Relaxed structures from a DFT study of a neutral Al atom on Ga's site in clean GaN(0001)-2×2 with Ga adatoms, strained by +3.0% in its plane

They can include metastable forms and reference structures, such as a clean host or a free molecule. Learned potentials proposed many of the starting structures, and made any amorphous part.

A slab (AlB3F9Ga62H9N60), relaxed in r2SCAN+rVV10 with the first 45 atoms held:
144
Lattice="11.3353 0 0 -5.6676 9.8166 0 0 0 27.5" pbc="T T F"
F 0.6 0.077 6
F 2.601 1.078 6
F 8.135 2.116 6
F 6.267 3.35 6
F 8.269 4.351 6
F 2.467 5.389 6
F 0.599 6.622 6
F 2.601 7.623 6
F -3.201 8.661 6
B 1.889 0 6.457
B 7.557 3.272 6.457
B 1.889 6.544 6.457
H 7.557 0 6.987
H -0.945 1.636 6.987
H 4.723 1.636 6.987
H 1.889 3.272 6.987
H -0.945 4.908 6.987
H 4.723 4.908 6.987
H -3.778 6.544 6.987
H -0.945 8.181 6.987
H 4.723 8.181 6.987
N 1.889 0 7.997
N 7.557 0 7.997
N -0.945 1.636 7.997
N 4.723 1.636 7.997
N 1.889 3.272 7.997
N 7.557 3.272 7.997
N -0.945 4.908 7.997
N 4.723 4.908 7.997
N -3.778 6.544 7.997
N 1.889 6.544 7.997
N -0.945 8.181 7.997
N 4.723 8.181 7.997
Ga 3.778 0 8.622
Ga 9.446 0 8.622
Ga 0.945 1.636 8.622
Ga 6.612 1.636 8.622
Ga -1.889 3.272 8.622
Ga 3.778 3.272 8.622
Ga 0.945 4.908 8.622
Ga 6.612 4.908 8.622
Ga -1.889 6.544 8.622
Ga 3.778 6.544 8.622
Ga -4.723 8.181 8.622
Ga 0.945 8.181 8.622
N 3.786 0 10.567
N 9.445 0.001 10.559
N 0.941 1.643 10.563
N 6.609 1.629 10.567
N -1.882 3.272 10.568
N 3.778 3.273 10.559
N 0.942 4.901 10.567
N 6.608 4.915 10.563
N -1.889 6.545 10.559
N 3.786 6.544 10.567
N 0.94 8.188 10.563
N 6.609 8.174 10.567
Ga 1.888 0.003 11.165
Ga -0.94 1.638 11.182
Ga 4.724 1.634 11.184
Ga 1.886 3.269 11.183
Ga 7.554 3.275 11.165
Ga -0.944 4.906 11.182
Ga 4.727 4.91 11.183
Ga 1.887 6.548 11.164
Ga 7.552 6.541 11.182
Ga -0.94 8.184 11.183
Ga 4.724 8.179 11.182
Ga 1.885 9.814 11.183
N 1.887 0.006 13.116
N -0.938 1.635 13.124
N 4.722 1.638 13.125
N 1.888 3.266 13.126
N 7.552 3.277 13.116
N -0.945 4.91 13.124
N 4.729 4.906 13.126
N 7.554 6.538 13.124
N 1.885 6.551 13.114
N -0.939 8.181 13.126
N 4.722 8.182 13.124
N 1.886 9.812 13.126
Ga 9.444 0.004 13.727
Ga 6.615 1.638 13.728
Ga 3.777 3.274 13.733
Ga 9.442 3.268 13.722
Ga 0.95 4.91 13.722
Ga -1.892 6.548 13.727
Ga 3.774 6.541 13.722
Ga -4.718 8.183 13.722
Ga -1.892 9.815 13.728
Ga 0.946 1.634 13.756
Ga 6.613 4.906 13.756
Ga 0.945 8.179 13.756
N 9.441 0.01 15.662
N 0.945 1.636 15.727
N 6.62 1.637 15.666
N 3.775 3.279 15.669
N 9.441 3.263 15.659
N 0.955 4.91 15.659
N 6.612 4.908 15.727
N 3.772 6.536 15.659
N -1.895 6.553 15.662
N -4.712 8.181 15.659
N 0.945 8.18 15.727
N -1.893 9.811 15.666
Ga 7.575 0.031 16.298
Ga 4.723 1.636 16.289
Ga 10.355 1.637 16.297
Ga 7.575 3.241 16.298
Ga 1.906 3.304 16.298
Ga -0.945 4.908 16.26
Ga 4.687 4.91 16.298
Ga 1.907 6.514 16.298
Ga -3.761 6.575 16.297
Ga -0.981 8.18 16.298
Ga 4.723 8.18 16.26
Ga -3.761 9.785 16.298
N -0.944 4.908 18.122
N 4.723 8.18 18.122
N 4.723 1.636 18.158
N 7.57 0.013 18.271
N 10.374 1.636 18.272
N 1.894 3.291 18.271
N 7.571 3.259 18.271
N 4.705 4.914 18.271
N 1.897 6.53 18.273
N -3.77 6.559 18.273
N -0.963 8.176 18.271
N -3.774 9.798 18.271
Ga 0.946 1.636 18.529
Ga 6.612 4.907 18.529
Ga 0.944 8.182 18.529
Ga 3.781 0.005 19.004
Ga 6.607 1.636 19.004
Ga -1.87 3.3 18.988
Ga 3.781 3.268 19.003
Ga 0.911 4.911 18.988
Ga -1.874 6.514 18.987
Ga 3.794 6.575 18.988
Ga 6.578 8.179 18.988
Ga 3.798 9.789 18.987
Al 4.723 1.636 20.584
Ga -0.945 4.908 20.604
Ga 4.723 8.18 20.604

A slab (AlB3F9Ga62H9N60), relaxed in r2SCAN+rVV10 with the first 45 atoms held:
144
Lattice="11.3353 0 0 -5.6676 9.8166 0 0 0 27.5" pbc="T T F"
F 0.6 0.077 6
F 2.601 1.078 6
F 8.135 2.116 6
F 6.267 3.35 6
F 8.269 4.351 6
F 2.467 5.389 6
F 0.599 6.622 6
F 2.601 7.623 6
F -3.201 8.661 6
B 1.889 0 6.457
B 7.557 3.272 6.457
B 1.889 6.544 6.457
H 7.557 0 6.987
H -0.945 1.636 6.987
H 4.723 1.636 6.987
H 1.889 3.272 6.987
H -0.945 4.908 6.987
H 4.723 4.908 6.987
H -3.778 6.544 6.987
H -0.945 8.181 6.987
H 4.723 8.181 6.987
N 1.889 0 7.997
N 7.557 0 7.997
N -0.945 1.636 7.997
N 4.723 1.636 7.997
N 1.889 3.272 7.997
N 7.557 3.272 7.997
N -0.945 4.908 7.997
N 4.723 4.908 7.997
N -3.778 6.544 7.997
N 1.889 6.544 7.997
N -0.945 8.181 7.997
N 4.723 8.181 7.997
Ga 3.778 0 8.622
Ga 9.446 0 8.622
Ga 0.945 1.636 8.622
Ga 6.612 1.636 8.622
Ga -1.889 3.272 8.622
Ga 3.778 3.272 8.622
Ga 0.945 4.908 8.622
Ga 6.612 4.908 8.622
Ga -1.889 6.544 8.622
Ga 3.778 6.544 8.622
Ga -4.723 8.181 8.622
Ga 0.945 8.181 8.622
N 3.786 0 10.567
N 9.446 0.001 10.559
N 0.941 1.643 10.563
N 6.609 1.629 10.567
N -1.882 3.272 10.568
N 3.778 3.273 10.559
N 0.941 4.901 10.567
N 6.608 4.915 10.563
N -1.89 6.545 10.559
N 3.786 6.544 10.567
N 0.94 8.187 10.563
N 6.609 8.174 10.568
Ga 1.888 0.003 11.165
Ga -0.94 1.638 11.183
Ga 4.725 1.634 11.183
Ga 1.885 3.269 11.183
Ga 7.555 3.275 11.165
Ga -0.944 4.906 11.183
Ga 4.728 4.911 11.183
Ga 1.887 6.548 11.163
Ga 7.552 6.541 11.183
Ga -0.94 8.183 11.183
Ga 4.725 8.179 11.183
Ga 1.885 9.814 11.183
N 1.887 0.006 13.116
N -0.938 1.635 13.125
N 4.722 1.637 13.125
N 1.886 3.266 13.125
N 7.553 3.277 13.116
N -0.947 4.909 13.125
N 4.73 4.908 13.125
N 7.554 6.538 13.125
N 1.886 6.551 13.113
N -0.939 8.179 13.125
N 4.723 8.183 13.125
N 1.888 9.811 13.125
Ga 9.444 0.005 13.729
Ga 6.617 1.637 13.726
Ga 3.776 3.276 13.726
Ga 9.441 3.268 13.726
Ga 0.949 4.911 13.721
Ga -1.892 6.548 13.729
Ga 3.774 6.543 13.721
Ga -4.716 8.183 13.726
Ga -1.893 9.813 13.726
Ga 0.946 1.633 13.757
Ga 6.615 4.906 13.757
Ga 0.945 8.179 13.756
N 9.443 0.011 15.664
N 0.946 1.635 15.73
N 6.621 1.633 15.663
N 3.772 3.284 15.661
N 9.438 3.261 15.664
N 0.952 4.911 15.659
N 6.612 4.906 15.73
N 3.773 6.539 15.659
N -1.897 6.553 15.664
N -4.709 8.182 15.663
N 0.945 8.179 15.724
N -1.891 9.807 15.663
Ga 7.576 0.029 16.303
Ga 4.727 1.629 16.266
Ga 10.357 1.636 16.303
Ga 7.573 3.235 16.311
Ga 1.897 3.304 16.283
Ga -0.948 4.908 16.263
Ga 4.691 4.917 16.283
Ga 1.905 6.517 16.3
Ga -3.762 6.574 16.303
Ga -0.979 8.179 16.303
Ga 4.725 8.184 16.263
Ga -3.754 9.784 16.311
N 4.679 1.713 18.131
N -0.939 4.905 18.125
N 4.723 8.174 18.124
N 7.563 0.015 18.271
N 10.384 1.638 18.279
N 1.931 3.289 18.273
N 7.564 3.251 18.283
N 4.688 4.881 18.273
N 1.898 6.529 18.273
N -3.777 6.551 18.279
N -0.96 8.183 18.271
N -3.763 9.799 18.283
Ga 0.958 1.635 18.536
Ga 6.607 4.897 18.536
Ga 0.943 8.183 18.538
Al 3.791 3.251 18.784
Ga -1.875 3.298 18.991
Ga 0.915 4.913 18.994
Ga -1.87 6.519 18.989
Ga 3.79 6.572 18.994
Ga 6.583 8.181 18.991
Ga 3.792 9.787 18.989
Ga 3.809 0.028 19.056
Ga 6.572 1.624 19.055
Ga 4.662 1.741 20.615
Ga -0.947 4.904 20.605
Ga 4.727 8.18 20.605

A slab (AlB3F9Ga62H9N60), relaxed in r2SCAN+rVV10 with the first 45 atoms held:
144
Lattice="11.3353 0 0 -5.6676 9.8166 0 0 0 27.5" pbc="T T F"
F 0.6 0.077 6
F 2.601 1.078 6
F 8.135 2.116 6
F 6.267 3.35 6
F 8.269 4.351 6
F 2.467 5.389 6
F 0.599 6.622 6
F 2.601 7.623 6
F -3.201 8.661 6
B 1.889 0 6.457
B 7.557 3.272 6.457
B 1.889 6.544 6.457
H 7.557 0 6.987
H -0.945 1.636 6.987
H 4.723 1.636 6.987
H 1.889 3.272 6.987
H -0.945 4.908 6.987
H 4.723 4.908 6.987
H -3.778 6.544 6.987
H -0.945 8.181 6.987
H 4.723 8.181 6.987
N 1.889 0 7.997
N 7.557 0 7.997
N -0.945 1.636 7.997
N 4.723 1.636 7.997
N 1.889 3.272 7.997
N 7.557 3.272 7.997
N -0.945 4.908 7.997
N 4.723 4.908 7.997
N -3.778 6.544 7.997
N 1.889 6.544 7.997
N -0.945 8.181 7.997
N 4.723 8.181 7.997
Ga 3.778 0 8.622
Ga 9.446 0 8.622
Ga 0.945 1.636 8.622
Ga 6.612 1.636 8.622
Ga -1.889 3.272 8.622
Ga 3.778 3.272 8.622
Ga 0.945 4.908 8.622
Ga 6.612 4.908 8.622
Ga -1.889 6.544 8.622
Ga 3.778 6.544 8.622
Ga -4.723 8.181 8.622
Ga 0.945 8.181 8.622
N 3.786 0 10.567
N 9.446 0.001 10.559
N 0.94 1.643 10.563
N 6.609 1.629 10.567
N -1.882 3.272 10.567
N 3.778 3.273 10.559
N 0.942 4.901 10.567
N 6.608 4.915 10.563
N -1.89 6.545 10.558
N 3.786 6.544 10.567
N 0.94 8.187 10.562
N 6.609 8.174 10.567
Ga 1.887 0.004 11.166
Ga -0.939 1.638 11.185
Ga 4.724 1.634 11.184
Ga 1.885 3.268 11.185
Ga 7.555 3.275 11.165
Ga -0.943 4.906 11.184
Ga 4.728 4.91 11.183
Ga 1.887 6.548 11.165
Ga 7.553 6.541 11.183
Ga -0.94 8.183 11.183
Ga 4.724 8.179 11.184
Ga 1.885 9.813 11.183
N 1.885 0.007 13.117
N -0.937 1.635 13.127
N 4.722 1.638 13.125
N 1.886 3.265 13.127
N 7.553 3.278 13.114
N -0.945 4.91 13.125
N 4.729 4.907 13.124
N 7.555 6.538 13.124
N 1.886 6.551 13.114
N -0.938 8.179 13.124
N 4.722 8.182 13.125
N 1.887 9.811 13.124
Ga 9.443 0.004 13.73
Ga 6.618 1.638 13.725
Ga 3.777 3.277 13.73
Ga 9.441 3.269 13.725
Ga 0.95 4.911 13.725
Ga -1.892 6.548 13.73
Ga 3.774 6.541 13.725
Ga -4.718 8.182 13.725
Ga -1.893 9.813 13.725
Ga 0.946 1.634 13.764
Ga 6.613 4.907 13.758
Ga 0.946 8.179 13.758
N 9.439 0.009 15.664
N 0.945 1.636 15.741
N 6.623 1.637 15.661
N 3.774 3.283 15.664
N 9.438 3.264 15.661
N 0.956 4.911 15.661
N 6.612 4.908 15.728
N 3.773 6.536 15.661
N -1.895 6.554 15.664
N -4.712 8.179 15.661
N 0.945 8.18 15.728
N -1.894 9.806 15.661
Ga 7.572 0.031 16.303
Ga 4.723 1.636 16.265
Ga 10.347 1.637 16.302
Ga 7.573 3.242 16.303
Ga 1.911 3.311 16.302
Ga -0.945 4.908 16.264
Ga 4.689 4.91 16.303
Ga 1.907 6.515 16.304
Ga -3.761 6.574 16.303
Ga -0.979 8.18 16.303
Ga 4.723 8.18 16.264
Ga -3.757 9.779 16.302
N 4.722 1.636 18.125
N -0.944 4.907 18.125
N 4.724 8.181 18.125
N 1.876 0.024 18.272
N 7.569 0.016 18.278
N -0.918 1.636 18.272
N 1.876 3.249 18.272
N 7.569 3.256 18.278
N 4.703 4.906 18.277
N 1.897 6.526 18.278
N -3.77 6.563 18.278
N -0.964 8.183 18.277
Al 0.945 1.636 18.455
Ga 6.612 4.909 18.539
Ga 0.945 8.181 18.539
Ga 3.779 0.032 18.989
Ga 6.578 1.636 18.994
Ga 3.78 3.241 18.988
Ga -1.862 3.289 18.989
Ga 0.916 4.894 18.989
Ga -1.872 6.515 18.993
Ga 3.796 6.574 18.994
Ga 6.584 8.196 18.989
Ga 3.806 9.8 18.988
Ga 4.716 1.636 20.604
Ga -0.942 4.903 20.604
Ga 4.726 8.186 20.604

A slab (AlB3F9Ga62H9N60), relaxed in r2SCAN+rVV10 with the first 45 atoms held:
144
Lattice="11.3353 0 0 -5.6676 9.8166 0 0 0 27.5" pbc="T T F"
F 0.6 0.077 6
F 2.601 1.078 6
F 8.135 2.116 6
F 6.267 3.35 6
F 8.269 4.351 6
F 2.467 5.389 6
F 0.599 6.622 6
F 2.601 7.623 6
F -3.201 8.661 6
B 1.889 0 6.457
B 7.557 3.272 6.457
B 1.889 6.544 6.457
H 7.557 0 6.987
H -0.945 1.636 6.987
H 4.723 1.636 6.987
H 1.889 3.272 6.987
H -0.945 4.908 6.987
H 4.723 4.908 6.987
H -3.778 6.544 6.987
H -0.945 8.181 6.987
H 4.723 8.181 6.987
N 1.889 0 7.997
N 7.557 0 7.997
N -0.945 1.636 7.997
N 4.723 1.636 7.997
N 1.889 3.272 7.997
N 7.557 3.272 7.997
N -0.945 4.908 7.997
N 4.723 4.908 7.997
N -3.778 6.544 7.997
N 1.889 6.544 7.997
N -0.945 8.181 7.997
N 4.723 8.181 7.997
Ga 3.778 0 8.622
Ga 9.446 0 8.622
Ga 0.945 1.636 8.622
Ga 6.612 1.636 8.622
Ga -1.889 3.272 8.622
Ga 3.778 3.272 8.622
Ga 0.945 4.908 8.622
Ga 6.612 4.908 8.622
Ga -1.889 6.544 8.622
Ga 3.778 6.544 8.622
Ga -4.723 8.181 8.622
Ga 0.945 8.181 8.622
N 3.786 0 10.567
N 9.445 0.001 10.559
N 0.941 1.643 10.564
N 6.609 1.629 10.567
N -1.882 3.272 10.568
N 3.778 3.273 10.558
N 0.942 4.901 10.568
N 6.608 4.914 10.564
N -1.889 6.545 10.559
N 3.786 6.544 10.568
N 0.94 8.188 10.564
N 6.609 8.174 10.568
Ga 1.889 0.003 11.165
Ga -0.94 1.638 11.182
Ga 4.724 1.634 11.181
Ga 1.886 3.269 11.184
Ga 7.554 3.274 11.166
Ga -0.944 4.906 11.183
Ga 4.727 4.909 11.184
Ga 1.887 6.548 11.163
Ga 7.552 6.541 11.182
Ga -0.941 8.184 11.184
Ga 4.724 8.178 11.183
Ga 1.884 9.815 11.184
N 1.888 0.006 13.117
N -0.938 1.635 13.123
N 4.722 1.638 13.12
N 1.89 3.266 13.127
N 7.552 3.276 13.117
N -0.945 4.91 13.125
N 4.728 4.905 13.127
N 7.554 6.538 13.123
N 1.885 6.551 13.113
N -0.94 8.182 13.127
N 4.722 8.182 13.125
N 1.885 9.813 13.127
Ga 3.777 0.001 13.73
Ga 9.443 0.005 13.727
Ga 6.613 1.638 13.73
Ga 3.779 3.272 13.735
Ga 9.441 3.268 13.722
Ga 0.951 4.91 13.722
Ga -1.892 6.549 13.727
Ga 3.774 6.54 13.722
Ga -4.717 8.183 13.722
Ga 0.945 1.634 13.755
Ga 6.613 4.907 13.755
Ga 0.946 8.179 13.755
N 3.797 0.033 15.671
N 9.435 0.011 15.661
N 0.944 1.636 15.725
N 6.575 1.637 15.671
N 3.797 3.24 15.674
N 9.434 3.262 15.658
N 0.96 4.905 15.658
N 6.613 4.909 15.725
N 3.774 6.53 15.658
N -1.893 6.56 15.661
N -4.708 8.185 15.658
N 0.945 8.179 15.725
Ga 7.565 0.037 16.294
Al 4.723 1.636 16.263
Ga 10.354 1.637 16.297
Ga 7.565 3.236 16.294
Ga 1.916 3.298 16.294
Ga -0.945 4.908 16.259
Ga 4.687 4.898 16.293
Ga 1.907 6.513 16.298
Ga -3.761 6.577 16.297
Ga -0.98 8.192 16.293
Ga 4.723 8.18 16.259
Ga -3.751 9.791 16.294
N 4.723 1.636 18.075
N -0.944 4.908 18.12
N 4.723 8.18 18.12
N 7.566 0.015 18.268
N 10.374 1.636 18.271
N 1.898 3.288 18.268
N 7.566 3.257 18.268
N 4.705 4.909 18.268
N 1.898 6.53 18.272
N -3.77 6.559 18.272
N -0.962 8.18 18.268
N -3.77 9.801 18.268
Ga 0.945 1.636 18.527
Ga 6.612 4.908 18.527
Ga 0.945 8.181 18.527
Ga 3.798 0.033 18.97
Ga 6.574 1.636 18.97
Ga 3.798 3.239 18.969
Ga -1.874 3.3 18.986
Ga 0.913 4.908 18.986
Ga -1.872 6.518 18.985
Ga 3.795 6.571 18.986
Ga 6.581 8.182 18.986
Ga 3.794 9.789 18.985
Ga 4.723 1.636 20.579
Ga -0.945 4.908 20.6
Ga 4.723 8.181 20.6

A slab (AlB3F9Ga62H9N60), relaxed in r2SCAN+rVV10 with the first 45 atoms held:
144
Lattice="11.3353 0 0 -5.6676 9.8166 0 0 0 27.5" pbc="T T F"
F 0.6 0.077 6
F 2.601 1.078 6
F 8.135 2.116 6
F 6.267 3.35 6
F 8.269 4.351 6
F 2.467 5.389 6
F 0.599 6.622 6
F 2.601 7.623 6
F -3.201 8.661 6
B 1.889 0 6.457
B 7.557 3.272 6.457
B 1.889 6.544 6.457
H 7.557 0 6.987
H -0.945 1.636 6.987
H 4.723 1.636 6.987
H 1.889 3.272 6.987
H -0.945 4.908 6.987
H 4.723 4.908 6.987
H -3.778 6.544 6.987
H -0.945 8.181 6.987
H 4.723 8.181 6.987
N 1.889 0 7.997
N 7.557 0 7.997
N -0.945 1.636 7.997
N 4.723 1.636 7.997
N 1.889 3.272 7.997
N 7.557 3.272 7.997
N -0.945 4.908 7.997
N 4.723 4.908 7.997
N -3.778 6.544 7.997
N 1.889 6.544 7.997
N -0.945 8.181 7.997
N 4.723 8.181 7.997
Ga 3.778 0 8.622
Ga 9.446 0 8.622
Ga 0.945 1.636 8.622
Ga 6.612 1.636 8.622
Ga -1.889 3.272 8.622
Ga 3.778 3.272 8.622
Ga 0.945 4.908 8.622
Ga 6.612 4.908 8.622
Ga -1.889 6.544 8.622
Ga 3.778 6.544 8.622
Ga -4.723 8.181 8.622
Ga 0.945 8.181 8.622
N 3.785 0 10.568
N 9.446 0.001 10.559
N 0.94 1.643 10.562
N 6.609 1.629 10.568
N -1.881 3.272 10.568
N 3.778 3.273 10.558
N 0.941 4.901 10.567
N 6.607 4.915 10.563
N -1.889 6.544 10.559
N 3.786 6.544 10.568
N 0.941 8.187 10.563
N 6.609 8.174 10.568
Ga 1.887 0.004 11.165
Ga -0.939 1.638 11.184
Ga 4.724 1.635 11.184
Ga 1.885 3.269 11.181
Ga 7.555 3.275 11.164
Ga -0.942 4.906 11.184
Ga 4.727 4.909 11.184
Ga 1.887 6.546 11.165
Ga 7.553 6.541 11.182
Ga -0.94 8.183 11.182
Ga 4.724 8.178 11.182
Ga 1.885 9.813 11.182
N 1.884 0.009 13.117
N -0.936 1.635 13.127
N 4.721 1.64 13.127
N 1.887 3.266 13.12
N 7.553 3.279 13.113
N -0.943 4.91 13.127
N 4.728 4.905 13.126
N 1.884 6.549 13.116
N 7.554 6.538 13.125
N -0.938 8.179 13.123
N 4.722 8.182 13.124
N 1.887 9.81 13.124
Ga 9.444 0.004 13.728
Ga 6.617 1.638 13.722
Ga 3.772 3.277 13.734
Ga 9.441 3.269 13.722
Ga 0.952 4.908 13.729
Ga -1.891 6.548 13.727
Ga 3.774 6.541 13.722
Ga -4.718 8.183 13.723
Ga -1.893 9.813 13.721
Ga 0.948 1.638 13.761
Ga 6.612 4.906 13.756
Ga 0.946 8.178 13.755
N 9.443 0.013 15.662
N 6.618 1.638 15.659
N 0.968 1.676 15.74
N 3.727 3.283 15.672
N 9.438 3.263 15.657
N 0.979 4.869 15.67
N 6.607 4.907 15.727
N 3.773 6.537 15.658
N -1.891 6.55 15.662
N -4.711 8.185 15.659
N 0.946 8.175 15.727
N -1.894 9.807 15.657
Ga 7.573 0.031 16.298
Ga 4.714 1.641 16.256
Ga 10.36 1.641 16.295
Ga 7.573 3.241 16.298
Al 1.905 3.3 16.283
Ga -0.936 4.903 16.256
Ga 4.679 4.904 16.294
Ga 1.907 6.504 16.295
Ga -3.76 6.575 16.298
Ga -0.98 8.18 16.297
Ga 4.723 8.18 16.261
Ga -3.759 9.792 16.295
N 4.724 1.634 18.117
N -0.946 4.908 18.117
N 4.723 8.181 18.122
N 1.898 3.288 18.2
N 7.564 0.016 18.274
N 10.374 1.636 18.269
N 7.564 3.257 18.272
N 4.704 4.908 18.269
N 1.898 6.528 18.269
N -3.769 6.559 18.274
N -0.961 8.18 18.272
N -3.77 9.802 18.269
Ga 0.948 1.643 18.506
Ga 6.61 4.908 18.529
Ga 0.946 8.179 18.529
Ga 3.793 0.026 18.988
Ga 6.576 1.638 18.987
Ga 3.781 3.244 18.966
Ga -1.874 3.298 18.988
Ga 0.919 4.897 18.967
Ga -1.869 6.514 18.986
Ga 3.794 6.572 18.987
Ga 6.581 8.183 18.988
Ga 3.796 9.791 18.987
Ga 4.709 1.647 20.594
Ga -0.929 4.902 20.594
Ga 4.722 8.18 20.601

A slab (AlB3F9Ga62H9N60), relaxed in r2SCAN+rVV10 with the first 45 atoms held:
144
Lattice="11.3353 0 0 -5.6676 9.8166 0 0 0 27.5" pbc="T T F"
F 0.6 0.077 6
F 2.601 1.078 6
F 8.135 2.116 6
F 6.267 3.35 6
F 8.269 4.351 6
F 2.467 5.389 6
F 0.599 6.622 6
F 2.601 7.623 6
F -3.201 8.661 6
B 1.889 0 6.457
B 7.557 3.272 6.457
B 1.889 6.544 6.457
H 7.557 0 6.987
H -0.945 1.636 6.987
H 4.723 1.636 6.987
H 1.889 3.272 6.987
H -0.945 4.908 6.987
H 4.723 4.908 6.987
H -3.778 6.544 6.987
H -0.945 8.181 6.987
H 4.723 8.181 6.987
N 1.889 0 7.997
N 7.557 0 7.997
N -0.945 1.636 7.997
N 4.723 1.636 7.997
N 1.889 3.272 7.997
N 7.557 3.272 7.997
N -0.945 4.908 7.997
N 4.723 4.908 7.997
N -3.778 6.544 7.997
N 1.889 6.544 7.997
N -0.945 8.181 7.997
N 4.723 8.181 7.997
Ga 3.778 0 8.622
Ga 9.446 0 8.622
Ga 0.945 1.636 8.622
Ga 6.612 1.636 8.622
Ga -1.889 3.272 8.622
Ga 3.778 3.272 8.622
Ga 0.945 4.908 8.622
Ga 6.612 4.908 8.622
Ga -1.889 6.544 8.622
Ga 3.778 6.544 8.622
Ga -4.723 8.181 8.622
Ga 0.945 8.181 8.622
N 3.787 0.002 10.569
N 9.446 0.001 10.559
N 0.942 1.645 10.564
N 6.606 1.63 10.569
N -1.882 3.272 10.566
N 3.778 3.273 10.555
N 0.943 4.899 10.569
N 6.605 4.915 10.564
N -1.89 6.545 10.559
N 3.787 6.542 10.569
N 0.941 8.187 10.562
N 6.609 8.174 10.566
Ga 1.887 0.003 11.163
Ga -0.939 1.639 11.181
Ga 4.722 1.638 11.189
Ga 1.889 3.269 11.189
Ga 7.555 3.275 11.163
Ga -0.943 4.906 11.182
Ga 4.725 4.907 11.189
Ga 1.887 6.548 11.163
Ga 7.552 6.54 11.181
Ga -0.94 8.184 11.181
Ga 4.724 8.177 11.182
Ga 1.884 9.814 11.181
N 1.885 0.006 13.111
N -0.933 1.636 13.122
N 4.699 1.678 13.136
N 1.935 3.266 13.136
N 7.554 3.279 13.111
N -0.94 4.908 13.123
N 4.705 4.866 13.136
N 7.551 6.534 13.122
N 1.885 6.552 13.111
N -0.94 8.185 13.122
N 4.721 8.177 13.122
N 1.883 9.814 13.122
Ga 3.774 0.006 13.718
Ga 9.444 0.004 13.725
Ga 6.609 1.643 13.718
Al 3.776 3.276 13.721
Ga 9.442 3.269 13.72
Ga 0.958 4.906 13.719
Ga -1.892 6.548 13.725
Ga 3.774 6.531 13.719
Ga -4.718 8.182 13.72
Ga 0.954 1.64 13.752
Ga 6.604 4.902 13.752
Ga 0.945 8.18 13.753
N 3.772 3.283 15.606
N 9.44 0.01 15.659
N 0.945 1.636 15.723
N 6.622 1.637 15.655
N 9.441 3.263 15.656
N 0.956 4.909 15.654
N 6.611 4.908 15.723
N 3.772 6.535 15.654
N -1.895 6.554 15.659
N -4.713 8.181 15.656
N 0.944 8.181 15.723
N -1.895 9.809 15.655
Ga 4.718 1.644 16.247
Ga 7.573 0.032 16.293
Ga 10.356 1.637 16.293
Ga 7.575 3.241 16.293
Ga 1.915 3.304 16.283
Ga -0.943 4.908 16.256
Ga 4.683 4.902 16.283
Ga 1.906 6.514 16.293
Ga -3.762 6.575 16.293
Ga -0.981 8.183 16.293
Ga 4.722 8.179 16.256
Ga -3.761 9.785 16.293
N 4.721 1.64 18.11
N -0.944 4.909 18.118
N 4.723 8.181 18.117
N 7.565 0.016 18.269
N 10.374 1.637 18.269
N 1.901 3.289 18.259
N 7.565 3.258 18.268
N 4.703 4.906 18.259
N 1.897 6.531 18.268
N -3.771 6.559 18.269
N -0.962 8.182 18.268
N -3.77 9.802 18.268
Ga 0.946 1.639 18.521
Ga 6.61 4.908 18.521
Ga 0.944 8.182 18.527
Ga 3.794 0.031 18.981
Ga 6.578 1.638 18.98
Ga 3.794 3.246 18.979
Ga -1.874 3.3 18.985
Ga 0.914 4.908 18.981
Ga -1.873 6.517 18.984
Ga 3.795 6.571 18.98
Ga 6.58 8.181 18.985
Ga 3.795 9.789 18.984
Ga 4.721 1.639 20.594
Ga -0.942 4.908 20.597
Ga 4.722 8.177 20.598
